Relaxed surfaces of ZnZr2Ga2 (P4/mbm)

Miller indices refer to the conventional cell with roughly a = 7.0 Å, c = 3.7 Å. A slab's termination, or an adsorbate's site, needn't be the most stable one. Unless it was free, the lattice is the bulk crystal's, which may come from another functional.

A (001) slab (8 Ga, 4 Zn and 8 Zr atoms), relaxed in r2SCAN with the first 10 atoms held:
20
Lattice="6.6926 0 0 0 6.6926 0 0 0 21.0652" pbc="T T F"
Zr 2.177 1.169 9.522
Zr 5.524 2.177 9.522
Zr 1.169 4.515 9.522
Zr 4.515 5.524 9.522
Zn 0 0 11.543
Ga 4.213 0.867 11.543
Ga 0.867 2.479 11.543
Zn 3.346 3.346 11.543
Ga 5.826 4.213 11.543
Ga 2.479 5.826 11.543
Ga 4.223 0.877 7.51
Ga 0.877 2.47 7.51
Ga 5.816 4.223 7.51
Ga 2.47 5.816 7.51
Zn 0 0 8.017
Zn 3.346 3.346 8.017
Zr 2.198 1.149 13.485
Zr 5.544 2.198 13.485
Zr 1.149 4.495 13.485
Zr 4.495 5.544 13.485

A (001) slab with N added as an adsorbate (8 Ga, 1 N, 4 Zn and 8 Zr atoms), relaxed in r2SCAN with the first 10 atoms held:
21
Lattice="6.6926 0 0 0 6.6926 0 0 0 21.0652" pbc="T T F"
Ga 4.223 0.877 6.26
Ga 0.877 2.47 6.26
Ga 5.816 4.223 6.26
Ga 2.47 5.816 6.26
Zn 0 0 6.767
Zn 3.346 3.346 6.767
Zr 2.177 1.169 8.272
Zr 5.524 2.177 8.272
Zr 1.169 4.515 8.272
Zr 4.515 5.524 8.272
Zn 6.692 6.692 9.982
Ga 4.167 0.924 10.307
Ga 0.922 2.525 10.306
Ga 5.767 4.166 10.306
Ga 2.526 5.769 10.306
Zn 3.345 3.345 10.851
Zr 1.965 0.981 12.265
Zr 5.71 1.966 12.266
Zr 0.98 4.725 12.262
Zr 4.724 5.71 12.265
N 6.691 6.691 12.601

A (001) slab with N added as an adsorbate (8 Ga, 1 N, 4 Zn and 8 Zr atoms), relaxed in r2SCAN with the first 10 atoms held:
21
Lattice="6.6926 0 0 0 6.6926 0 0 0 21.0652" pbc="T T F"
Ga 4.223 0.877 6.26
Ga 0.877 2.47 6.26
Ga 5.816 4.223 6.26
Ga 2.47 5.816 6.26
Zn 0 0 6.767
Zn 3.346 3.346 6.767
Zr 2.177 1.169 8.272
Zr 5.524 2.177 8.272
Zr 1.169 4.515 8.272
Zr 4.515 5.524 8.272
Ga 5.814 4.225 10.22
Ga 4.227 0.864 10.312
Ga 0.857 2.489 10.342
Ga 2.482 5.811 10.312
Zn 3.349 3.35 10.494
Zn 6.688 6.69 10.493
Zr 2.239 1.107 12.222
Zr 5.491 2.322 12.344
Zr 1.024 4.548 12.344
Zr 4.606 5.433 12.384
N 5.921 4.117 13.293

A (001) slab (8 Ga, 4 Zn and 8 Zr atoms), relaxed in r2SCAN with the first 10 atoms held:
20
Lattice="6.6926 0 0 0 6.6926 0 0 0 21.0652" pbc="T T F"
Ga 4.223 0.877 6.26
Ga 0.877 2.47 6.26
Ga 5.816 4.223 6.26
Ga 2.47 5.816 6.26
Zn 0 0 6.767
Zn 3.346 3.346 6.767
Zr 2.177 1.169 8.272
Zr 5.524 2.177 8.272
Zr 1.169 4.515 8.272
Zr 4.515 5.524 8.272
Ga 4.218 0.872 10.282
Ga 0.873 2.475 10.283
Ga 5.822 4.22 10.283
Ga 2.474 5.82 10.284
Zn 0.001 0.001 10.494
Zn 3.347 3.347 10.494
Zr 2.21 1.138 12.241
Zr 5.556 2.209 12.24
Zr 1.138 4.484 12.243
Zr 4.485 5.557 12.241
